Relaxed structures from a DFT study of interstitial H near the interface of amorphous HfO2 on amorphous InGa3Zn2O8

They can include metastable forms and reference structures, such as a clean host or a free molecule. Learned potentials proposed many of the starting structures, and made any amorphous part.

A periodic cell (Ga30HHf40In10O160Zn20, charge -1), relaxed in r2SCAN:
261
Lattice="11 0 0 0 11 0 0 0 25.96" pbc="T T T"
O 6.239 8.445 0.029
Ga 0.873 4.858 0.156
O 0.626 1.353 0.389
Ga 1.794 9.383 0.541
O 4.282 0.013 0.665
O 4.506 5.779 0.773
O 10.274 5.853 0.934
O 0.451 8.136 0.861
O 3.419 8.476 0.917
Zn 4.777 1.912 0.969
In 9.746 2.455 1.081
O 7.716 9.979 1.307
Zn 7.294 0.868 1.692
O 1.82 5.529 1.657
O 7.175 5.866 1.703
Zn 7.07 7.982 1.765
In 9.799 9.806 1.804
O 1.066 10.396 1.949
Ga 1.411 1.312 2.129
O 6.217 2.642 2.134
Zn 5.686 4.595 2.052
Ga 4.495 9.784 2.081
O 3.164 2.047 2.175
Ga 0.503 6.79 2.255
O 8.998 7.782 2.347
O 0.595 3.051 2.384
O 9.351 0.869 2.458
O 8.912 3.745 2.55
Ga 8.888 5.637 2.523
In 3.463 6.776 2.465
Zn 2.615 3.861 2.687
O 5.225 8.092 2.862
O 5.779 0.071 2.967
O 1.709 7.863 3.155
O 4.229 4.896 3.382
O 3.359 10.177 3.491
Zn 7.545 2.901 3.6
O 10.586 5.821 3.553
Zn 4.065 1.03 3.692
Ga 1.516 9.674 3.726
Ga 0.144 4.086 3.879
O 10.307 9.645 3.971
O 1.177 0.775 4.07
O 8.175 6.049 4.298
In 10.085 0.802 4.488
In 9.053 7.958 4.489
Ga 6.746 10.657 4.453
O 1.878 4.279 4.566
Ga 5.446 7.886 4.711
O 7.096 8.893 4.701
O 8.024 0.968 4.933
O 3.463 6.895 4.874
O 10.226 2.975 5.026
O 6.613 3.552 5.103
Ga 3.454 5.043 5.159
O 3.687 1.992 5.257
Ga 7.21 5.19 5.555
O 1.617 9.327 5.588
O 5.887 6.437 5.717
O 5.859 0.25 5.957
In 1.905 1.272 6.01
Ga 2.747 8.024 6.114
Zn 5.067 2.907 6.172
O 4.563 8.693 6.335
O 10.812 0.339 6.549
O 9.731 7.909 6.454
Zn 0.006 9.331 6.669
Ga 7.451 1.109 6.753
Ga 10.43 3.406 6.795
O 4.07 4.531 6.837
Ga 4.73 10.386 7.092
O 1.049 2.673 7.308
O 7.929 5.188 7.278
O 10.521 5.157 7.275
O 3.025 0.032 7.383
Zn 5.639 7.229 7.415
O 6.311 2.318 7.57
O 9.085 2.32 7.573
Ga 9.105 6.623 7.617
O 2.018 7.433 7.695
O 8.31 10.759 7.772
Ga 9.925 0.631 8.205
O 7.396 7.649 8.21
Zn 0.913 5.881 8.265
O 0.378 9.829 8.65
O 5.774 10.401 8.589
In 7.68 3.603 8.686
Ga 4.188 4.661 8.773
Ga 7.433 9.419 8.837
O 4.529 6.661 8.885
Ga 2.185 10.348 8.884
Zn 1.752 2.662 9.02
O 3.757 2.856 9.124
Zn 5.47 1.517 9.166
O 10.19 6.903 9.205
Ga 2.832 7.393 9.431
O 3.449 9.18 9.542
O 5.99 4.622 9.553
O 2.349 5.463 9.575
O 1.941 0.779 9.968
O 9.914 1.006 10.04
Ga 10.703 8.701 10.007
O 7.17 2.043 10.09
O 8.926 9.343 10.114
In 6.314 6.627 10.185
O 8.838 4.161 10.455
O 6.404 8.822 10.463
O 1.328 7.846 10.582
Ga 9.547 5.867 10.677
Ga 4.846 9.875 10.662
O 4.83 0.693 10.759
O 1.121 3.149 10.758
Ga 8.302 0.916 11.001
Zn 0.495 0.455 11.157
In 3.328 2.013 11.184
O 8.142 6.867 11.165
Ga 1.838 4.822 11.408
Zn 7.226 3.453 11.592
O 3.537 4.048 11.634
O 10.964 5.318 11.682
Ga 7.93 8.814 11.673
O 0.067 9.607 11.837
O 5.103 6.645 11.879
In 10.284 3.125 12.028
O 7.654 10.682 12.194
O 4.47 9.335 12.361
O 8.386 2.079 12.493
Ga 4.74 5.024 12.542
Ga 1.127 8.039 12.48
O 2.096 6.331 12.792
O 2.87 0.967 12.922
O 0.042 1.293 12.852
O 6.137 3.968 12.991
Zn 5.678 8.046 13.175
O 1.328 3.751 13.325
O 10.574 7.404 13.382
O 7.578 8.243 13.36
Zn 10.366 10.406 13.461
Zn 3.44 10.208 13.621
O 9.738 4.162 13.814
Hf 0.233 5.518 13.872
O 2.093 8.615 14.039
Hf 7.411 0.825 14.092
Hf 1.652 1.994 14.098
O 4.269 5.247 14.366
Zn 8.928 7.476 14.507
Hf 3.169 6.928 14.69
O 8.9 10.682 14.716
O 5.761 2.012 14.799
O 4.909 7.943 14.946
O 0.463 10.685 15.06
Hf 5.636 4 15.163
O 6.109 10.579 15.231
O 8.502 2.13 15.33
O 1.647 5.684 15.348
O 7.284 4.989 15.39
O 3.123 2.517 15.493
O 3.232 10.597 15.499
O 10.052 5.944 15.603
O 0.526 2.082 15.778
Hf 9.014 4.131 15.795
Hf 9.957 0.843 16.087
Hf 4.613 0.911 16.119
O 8.014 7.94 16.119
Hf 1.548 9.426 16.161
Hf 6.191 8.821 16.39
O 2.726 7.669 16.585
O 0.008 8.07 16.73
O 10.932 4.072 17.026
Hf 0.654 6.144 17.074
Hf 1.842 2.949 17.166
O 5.407 4.002 17.175
O 5.499 7.165 17.517
O 10.111 10.38 17.492
O 5.959 1.147 17.601
O 8.379 4.337 17.733
Hf 9.158 8.489 17.742
O 4.917 9.688 17.841
O 3.476 1.78 17.858
O 9.528 1.838 17.859
O 7.479 9.657 17.895
O 2.125 10.051 17.912
O 2.162 4.792 17.975
Hf 6.74 5.681 18.246
Hf 3.702 8.046 18.404
O 1.048 1.749 18.593
O 8.32 6.865 18.693
Hf 5.258 2.698 18.833
Hf 10.019 3.669 18.873
O 10.769 5.739 18.916
O 1.7 7.475 19.004
Hf 10.089 0.426 19.235
Hf 6.434 10.873 19.218
Hf 2.66 0.457 19.322
O 3.857 6.31 19.527
O 10.187 8.417 19.55
O 6.252 4.308 19.656
O 6.931 1.888 19.814
Hf 1.827 5.574 19.915
H 6.205 6.517 19.901
O 4.602 0.895 19.979
O 3.29 9.37 20.084
O 8.41 10.722 20.089
O 0.768 10.763 20.193
O 0.739 3.878 20.316
O 8.877 4.551 20.307
O 9.834 2.085 20.433
O 4.097 3.439 20.408
Hf 9.504 6.522 20.482
Hf 1 8.748 20.497
O 6.145 9.732 20.931
O 2.345 1.554 21.147
Hf 4.857 5.373 21.086
Hf 7.544 3.246 21.197
O 0.443 6.775 21.277
O 8.084 7.7 21.353
Hf 0.545 2.269 21.5
O 2.732 5.663 21.717
Hf 8.113 9.64 21.818
Hf 4.378 9.056 21.888
Hf 4.175 2.044 21.989
O 10.266 9.449 21.957
O 6.676 4.925 22.067
O 5.241 7.193 22.098
O 2.285 8.471 22.165
O 6.201 2.164 22.478
O 9.18 5.783 22.537
O 4.245 10.98 22.53
O 8.681 2.821 22.879
O 4.24 3.975 22.89
Hf 7.232 6.701 22.969
O 0.501 3.465 23.099
Hf 1.66 6.775 23.062
O 0.41 0.944 23.231
O 7.128 8.76 23.478
O 8.668 10.782 23.49
Hf 10.671 10.152 23.742
Hf 9.685 4.332 23.798
O 3.168 1.733 24.015
O 0.375 8.219 23.995
O 4.239 8.946 24.044
Hf 7.111 2.237 24.367
O 3.095 6.358 24.428
O 0.313 5.795 24.494
O 5.783 5.973 24.507
Hf 3.936 10.886 24.555
O 6.079 0.347 24.693
Hf 1.273 2.171 24.659
Hf 4.145 4.492 24.748
O 8.405 6.741 24.783
O 8.046 3.979 25
O 1.911 10.346 24.958
Hf 7.492 9.968 25.131
O 5.438 3.031 25.395
Hf 10.19 7.357 25.374
Hf 4.618 7.465 25.366
O 10.676 3.504 25.501
O 2.334 3.823 25.465
O 9.599 9.436 25.486
Zn 7.23 5.503 25.802
O 8.207 1.345 25.881

A periodic cell (Ga30HHf40In10O160Zn20, charge +1), relaxed in r2SCAN:
261
Lattice="11 0 0 0 11 0 0 0 25.96" pbc="T T T"
Ga 0.863 4.809 0.205
O 0.65 1.312 0.355
Ga 1.818 9.331 0.559
O 4.28 10.976 0.645
O 4.515 5.733 0.73
O 0.562 8.008 0.822
O 10.271 5.794 0.948
O 3.455 8.449 0.922
Zn 4.771 1.879 0.993
In 9.745 2.424 1.093
O 7.695 9.953 1.309
Zn 7.285 0.845 1.718
O 1.839 5.48 1.679
O 7.178 5.853 1.702
Zn 7.08 7.961 1.766
In 9.788 9.802 1.839
O 1.041 10.348 1.932
Ga 1.407 1.274 2.123
O 6.224 2.606 2.133
Zn 5.723 4.56 2.093
Ga 4.506 9.762 2.093
O 3.159 2.01 2.173
Ga 0.521 6.75 2.278
O 9.038 7.768 2.315
O 0.586 3.016 2.365
O 9.339 0.847 2.466
O 8.886 3.704 2.543
Ga 8.893 5.589 2.529
In 3.47 6.751 2.483
Zn 2.647 3.822 2.704
O 5.236 8.065 2.855
O 5.77 0.044 2.975
O 1.713 7.84 3.166
O 4.25 4.886 3.376
O 3.343 10.155 3.471
Zn 7.559 2.841 3.632
O 10.589 5.777 3.556
Zn 4.053 0.995 3.711
Ga 1.506 9.65 3.735
Ga 0.173 4.05 3.882
O 10.309 9.626 3.982
O 1.174 0.744 4.057
O 8.169 6.037 4.277
In 10.086 0.784 4.507
In 9.064 7.932 4.484
Ga 6.746 10.638 4.465
O 1.905 4.254 4.555
Ga 5.46 7.869 4.712
O 7.109 8.874 4.678
O 8.017 0.968 4.926
O 3.471 6.879 4.875
O 10.239 2.953 5.024
O 6.596 3.546 5.089
Ga 3.472 5.031 5.17
O 3.68 1.966 5.263
Ga 7.213 5.174 5.545
O 1.626 9.312 5.596
O 5.895 6.421 5.716
O 5.868 0.225 5.971
In 1.905 1.226 6.019
Ga 2.76 8.009 6.124
Zn 5.064 2.882 6.173
O 4.577 8.677 6.335
O 9.736 7.887 6.449
O 10.816 0.314 6.549
Zn 0.015 9.303 6.682
Ga 7.454 1.093 6.764
Ga 10.444 3.387 6.798
O 4.081 4.512 6.845
Ga 4.742 10.363 7.113
O 1.058 2.644 7.306
O 10.533 5.135 7.287
O 7.935 5.176 7.267
O 3.036 0.006 7.396
Zn 5.655 7.213 7.416
O 6.311 2.308 7.57
O 9.089 2.299 7.56
Ga 9.118 6.603 7.616
O 2.036 7.42 7.708
O 8.315 10.738 7.774
Ga 9.929 0.614 8.206
O 7.403 7.632 8.233
Zn 0.928 5.869 8.27
O 5.778 10.39 8.616
In 7.694 3.591 8.666
O 0.387 9.818 8.656
Ga 4.209 4.651 8.782
O 4.547 6.637 8.887
Ga 7.447 9.407 8.855
Ga 2.196 10.328 8.898
Zn 1.763 2.65 9.018
O 3.767 2.855 9.149
Zn 5.462 1.518 9.176
O 10.2 6.894 9.204
Ga 2.849 7.379 9.449
O 6.016 4.605 9.6
O 2.364 5.457 9.598
O 3.461 9.165 9.569
O 1.945 0.768 9.97
O 9.909 1.001 10.038
Ga 10.715 8.685 10.009
O 7.178 2.03 10.073
O 8.943 9.323 10.13
In 6.33 6.633 10.188
O 8.865 4.154 10.437
O 6.426 8.823 10.489
O 1.333 7.837 10.6
Ga 9.556 5.868 10.671
Ga 4.865 9.878 10.669
O 4.841 0.7 10.789
O 1.123 3.137 10.757
Ga 8.305 0.918 11.01
Zn 0.487 0.445 11.145
In 3.31 1.991 11.203
O 8.151 6.852 11.195
Ga 1.837 4.799 11.405
Zn 7.196 3.465 11.517
O 3.534 4.021 11.687
O 10.974 5.325 11.689
Ga 7.954 8.793 11.693
O 5.072 6.687 11.862
O 0.08 9.607 11.863
In 10.25 3.145 12.004
O 7.706 10.669 12.218
O 4.505 9.364 12.385
O 8.322 2.102 12.498
Ga 4.726 5.064 12.515
Ga 1.126 8.044 12.492
O 10.95 1.293 12.817
O 2.105 6.328 12.825
O 2.785 0.942 12.922
O 6.24 4.134 12.962
Zn 5.681 8.056 13.187
O 1.278 3.723 13.33
O 10.58 7.409 13.411
O 7.584 8.24 13.393
Zn 10.34 10.41 13.459
Zn 3.437 10.226 13.611
O 9.7 4.197 13.811
Hf 0.243 5.521 13.865
Hf 7.401 0.817 14.072
Hf 1.527 1.939 14.091
O 2.093 8.619 14.066
O 4.298 5.237 14.369
Zn 8.905 7.436 14.535
O 5.699 2.027 14.694
Hf 3.169 6.915 14.7
O 8.902 10.683 14.739
Hf 5.755 4.022 15.016
O 4.914 7.936 14.975
O 0.512 10.809 15.052
O 8.44 2.143 15.339
O 6.105 10.621 15.258
O 1.656 5.664 15.367
O 2.996 2.412 15.505
O 3.284 10.569 15.512
O 7.339 5.076 15.581
O 10.072 5.953 15.62
O 0.353 2.223 15.747
Hf 9.138 4.086 15.806
Hf 9.919 0.856 16.103
Hf 4.575 0.979 16.093
Hf 1.554 9.462 16.124
O 7.929 7.869 16.172
Hf 6.149 8.873 16.4
O 2.685 7.667 16.598
O 10.977 8.117 16.707
O 5.407 3.988 17.011
Hf 1.811 2.99 17.146
O 10.954 4.125 17.078
Hf 0.684 6.214 17.076
O 10.103 10.389 17.5
O 5.971 1.251 17.568
O 5.463 7.232 17.581
O 8.429 4.293 17.724
Hf 9.132 8.497 17.731
Hf 6.844 5.657 17.77
O 9.488 1.83 17.896
O 3.507 1.886 17.899
O 7.492 9.723 17.898
O 4.913 9.775 17.875
O 2.149 10.072 17.883
O 2.184 4.828 18.019
Hf 3.656 8.116 18.416
O 1.04 1.753 18.535
O 8.223 6.869 18.697
Hf 5.276 2.888 18.764
Hf 10.034 3.649 18.901
O 10.732 5.781 18.91
O 1.629 7.514 18.971
Hf 6.397 0.011 19.123
Hf 10.032 0.407 19.256
Hf 2.668 0.488 19.295
O 6.05 4.814 19.397
O 10.102 8.496 19.572
O 3.819 6.508 19.701
O 6.915 2.131 19.756
Hf 1.765 5.624 19.913
O 4.659 0.88 19.98
O 3.176 9.425 20.105
O 0.745 10.8 20.177
O 8.301 10.822 20.202
O 0.728 3.887 20.302
O 8.853 4.532 20.287
O 4.214 3.425 20.428
Hf 9.449 6.503 20.446
H 6.419 8.6 20.449
O 9.856 2.075 20.458
Hf 0.967 8.774 20.497
O 6.037 9.464 20.691
O 2.386 1.584 21.108
Hf 4.736 5.319 21.164
Hf 7.595 3.26 21.281
O 0.397 6.791 21.261
O 8.034 7.717 21.302
Hf 0.571 2.264 21.504
O 2.646 5.565 21.741
Hf 4.235 8.971 21.909
Hf 8.333 9.646 21.878
Hf 4.225 1.983 21.985
O 6.637 4.919 21.971
O 5.282 7.184 22.026
O 10.349 9.454 22.001
O 2.247 8.411 22.172
O 6.236 2.121 22.492
O 9.124 5.752 22.504
O 4.312 10.904 22.49
O 8.698 2.799 22.918
O 4.246 3.948 22.892
Hf 7.233 6.7 22.968
O 0.482 3.46 23.097
Hf 1.601 6.7 23.09
O 0.474 0.919 23.212
O 7.233 8.768 23.446
O 8.784 10.762 23.55
Hf 9.672 4.346 23.841
Hf 10.796 10.136 23.856
O 3.186 1.667 23.982
O 0.34 8.159 23.994
O 4.227 8.897 24.033
Hf 7.105 2.209 24.406
O 3.102 6.344 24.392
O 0.294 5.753 24.515
O 5.793 5.956 24.457
Hf 1.286 2.171 24.648
Hf 3.966 10.847 24.553
O 6.088 0.295 24.673
Hf 4.151 4.474 24.773
O 8.43 6.672 24.764
O 1.892 10.26 24.937
O 8.033 3.952 25.023
Hf 7.532 9.965 25.153
O 5.424 2.989 25.392
Hf 10.188 7.328 25.428
Hf 4.628 7.434 25.386
O 10.671 3.464 25.504
O 2.337 3.807 25.453
O 9.661 9.418 25.556
Zn 7.212 5.491 25.805
O 8.2 1.285 25.881
O 6.282 8.397 25.933

A periodic cell (Ga30HHf40In10O160Zn20, net moment 1 μB), relaxed in r2SCAN:
261
Lattice="11 0 0 0 11 0 0 0 25.96" pbc="T T T"
O 6.239 8.411 0.018
Ga 0.869 4.85 0.162
O 0.655 1.347 0.401
Ga 1.798 9.378 0.554
O 4.504 5.737 0.732
O 4.259 10.993 0.676
O 10.271 5.841 0.933
O 0.463 8.119 0.856
O 3.421 8.456 0.912
Zn 4.775 1.889 0.987
In 9.769 2.444 1.109
O 7.706 9.96 1.308
Zn 7.302 0.849 1.706
O 1.822 5.516 1.655
O 7.172 5.855 1.699
Zn 7.068 7.969 1.775
In 9.796 9.797 1.818
O 1.063 10.382 1.958
O 6.225 2.621 2.129
Zn 5.696 4.573 2.052
Ga 4.495 9.77 2.096
Ga 1.423 1.296 2.151
O 3.171 2.036 2.193
Ga 0.504 6.778 2.259
O 9.004 7.771 2.343
O 0.6 3.036 2.399
O 9.351 0.852 2.472
Ga 8.886 5.62 2.524
In 3.463 6.76 2.46
O 8.906 3.731 2.554
Zn 2.624 3.85 2.699
O 5.223 8.073 2.858
O 5.777 0.055 2.977
O 1.713 7.848 3.154
O 4.239 4.899 3.375
O 3.356 10.159 3.501
Zn 7.547 2.88 3.609
O 10.587 5.806 3.552
Zn 4.066 1.009 3.712
Ga 1.513 9.653 3.74
Ga 0.158 4.079 3.894
O 10.311 9.628 3.98
O 1.178 0.756 4.083
O 8.172 6.038 4.292
In 10.087 0.788 4.504
In 9.053 7.943 4.493
Ga 6.746 10.64 4.465
O 1.894 4.285 4.568
Ga 5.438 7.869 4.715
O 7.092 8.874 4.696
O 8.023 0.956 4.94
O 3.473 6.896 4.88
O 10.236 2.966 5.034
O 6.609 3.542 5.103
Ga 3.471 5.045 5.167
O 3.685 1.975 5.271
Ga 7.213 5.178 5.552
O 1.618 9.308 5.602
O 5.889 6.422 5.721
O 5.864 0.231 5.973
In 1.909 1.242 6.026
Ga 2.756 8.014 6.136
Zn 5.066 2.894 6.177
O 4.573 8.679 6.352
O 9.73 7.895 6.459
O 10.813 0.321 6.56
Zn 0.009 9.313 6.685
Ga 7.45 1.096 6.763
Ga 10.441 3.393 6.804
O 4.078 4.521 6.847
Ga 4.742 10.369 7.116
O 1.057 2.654 7.316
O 10.533 5.142 7.296
O 7.934 5.181 7.276
O 3.034 0.01 7.4
Zn 5.656 7.219 7.419
O 6.311 2.311 7.576
O 9.088 2.308 7.571
Ga 9.117 6.607 7.623
O 2.037 7.418 7.719
O 8.309 10.745 7.785
Ga 9.923 0.623 8.209
O 7.402 7.636 8.238
Zn 0.929 5.869 8.283
O 5.776 10.393 8.621
In 7.691 3.594 8.674
O 0.392 9.81 8.663
Ga 4.206 4.655 8.783
O 4.547 6.643 8.892
Ga 7.445 9.41 8.861
Ga 2.196 10.328 8.901
Zn 1.765 2.654 9.025
Zn 5.461 1.523 9.181
O 3.767 2.858 9.153
O 10.201 6.894 9.213
Ga 2.851 7.379 9.457
O 6.012 4.609 9.596
O 2.367 5.455 9.607
O 3.46 9.167 9.577
O 1.945 0.769 9.971
O 9.909 0.998 10.041
Ga 10.718 8.683 10.018
O 7.177 2.034 10.083
O 8.945 9.322 10.134
In 6.327 6.633 10.194
O 8.866 4.154 10.442
O 6.426 8.825 10.492
O 1.337 7.83 10.608
Ga 9.557 5.865 10.681
Ga 4.865 9.882 10.676
O 4.838 0.704 10.79
O 1.13 3.137 10.765
Ga 8.307 0.92 11.016
Zn 0.488 0.441 11.146
In 3.307 1.992 11.213
O 8.15 6.851 11.194
Ga 1.842 4.798 11.423
Zn 7.205 3.463 11.535
O 3.542 4.02 11.698
O 10.973 5.321 11.698
Ga 7.955 8.794 11.697
O 5.071 6.687 11.867
O 0.084 9.6 11.864
In 10.257 3.145 12.023
O 7.698 10.669 12.216
O 4.511 9.37 12.392
O 8.332 2.099 12.501
Ga 4.73 5.066 12.532
Ga 1.132 8.036 12.502
O 10.957 1.287 12.816
O 2.108 6.32 12.83
O 2.79 0.93 12.926
O 6.248 4.142 12.971
Zn 5.686 8.059 13.192
O 1.277 3.716 13.332
O 10.584 7.403 13.418
O 7.591 8.235 13.393
Zn 10.362 10.404 13.467
Zn 3.447 10.217 13.636
O 9.703 4.191 13.825
Hf 0.245 5.515 13.883
Hf 7.406 0.802 14.083
Hf 1.536 1.929 14.101
O 2.098 8.617 14.069
O 4.308 5.241 14.383
Zn 8.914 7.433 14.545
O 5.713 2.027 14.689
Hf 3.176 6.92 14.717
O 8.918 10.67 14.734
Hf 5.763 4.018 15.035
O 4.916 7.945 14.971
O 0.543 10.82 15.048
O 8.445 2.128 15.341
O 6.117 10.614 15.258
O 1.659 5.664 15.376
O 3 2.426 15.495
O 3.297 10.565 15.533
O 7.35 5.055 15.604
O 10.077 5.937 15.632
O 0.352 2.233 15.744
Hf 9.158 4.061 15.833
Hf 9.934 0.848 16.102
Hf 4.589 0.988 16.1
O 7.946 7.856 16.174
Hf 1.555 9.46 16.154
Hf 6.169 8.865 16.417
O 2.696 7.674 16.603
O 10.991 8.102 16.707
O 5.406 3.941 17.02
Hf 1.821 2.991 17.15
O 10.961 4.119 17.095
Hf 0.689 6.201 17.099
O 5.48 7.197 17.546
O 10.148 10.377 17.485
O 5.937 1.221 17.593
O 8.442 4.277 17.742
Hf 9.143 8.49 17.744
Hf 6.864 5.646 17.785
O 9.524 1.835 17.877
O 3.498 1.86 17.871
O 4.954 9.73 17.917
O 7.512 9.722 17.871
O 2.165 10.069 17.899
O 2.194 4.831 18.004
Hf 3.685 8.1 18.429
O 1.059 1.752 18.545
O 8.24 6.849 18.698
Hf 5.27 2.853 18.784
Hf 10.042 3.648 18.932
O 10.754 5.76 18.934
O 1.661 7.502 18.995
Hf 10.084 0.412 19.241
Hf 6.43 10.95 19.188
Hf 2.68 0.496 19.306
O 6.074 4.785 19.408
O 10.138 8.434 19.545
O 6.972 2.081 19.721
O 3.858 6.493 19.672
Hf 1.812 5.598 19.926
O 4.644 1.006 20.003
O 3.275 9.444 20.092
O 8.37 10.798 20.101
O 3.897 3.565 20.248
O 0.783 10.779 20.171
O 0.748 3.884 20.323
O 8.86 4.519 20.325
O 9.891 2.062 20.448
Hf 9.464 6.503 20.471
Hf 0.969 8.765 20.51
H 5.47 3.265 20.894
O 6.13 9.765 20.893
O 2.375 1.558 21.144
Hf 4.757 5.353 21.163
Hf 7.528 3.259 21.276
O 0.412 6.785 21.281
O 8.055 7.702 21.329
Hf 0.576 2.265 21.523
O 2.681 5.626 21.754
Hf 8.085 9.649 21.798
Hf 4.375 9.054 21.863
O 10.257 9.472 21.93
Hf 4.224 1.984 21.972
O 6.654 4.954 22
O 5.279 7.189 22.004
O 2.283 8.456 22.142
O 9.146 5.774 22.545
O 4.261 10.972 22.53
O 6.251 2.053 22.554
O 4.254 3.949 22.846
O 8.694 2.806 22.896
Hf 7.233 6.713 22.973
O 0.509 3.46 23.113
Hf 1.629 6.78 23.075
O 0.424 0.934 23.235
O 7.101 8.76 23.449
O 8.654 10.76 23.487
Hf 10.65 10.153 23.736
Hf 9.693 4.326 23.812
O 3.19 1.716 24.015
O 0.345 8.22 23.981
O 4.245 8.923 24.019
Hf 7.124 2.215 24.427
O 3.092 6.345 24.406
O 0.298 5.794 24.498
O 5.774 5.967 24.461
Hf 3.939 10.863 24.57
O 6.081 0.32 24.749
Hf 1.291 2.156 24.672
Hf 4.145 4.473 24.743
O 8.388 6.777 24.791
O 8.04 3.994 24.993
O 1.923 10.327 24.961
Hf 7.488 9.933 25.139
O 5.432 3.022 25.401
Hf 10.182 7.361 25.389
Hf 4.605 7.452 25.364
O 10.679 3.489 25.508
O 2.336 3.822 25.452
O 9.601 9.44 25.495
Zn 7.216 5.518 25.794
O 8.238 1.335 25.902
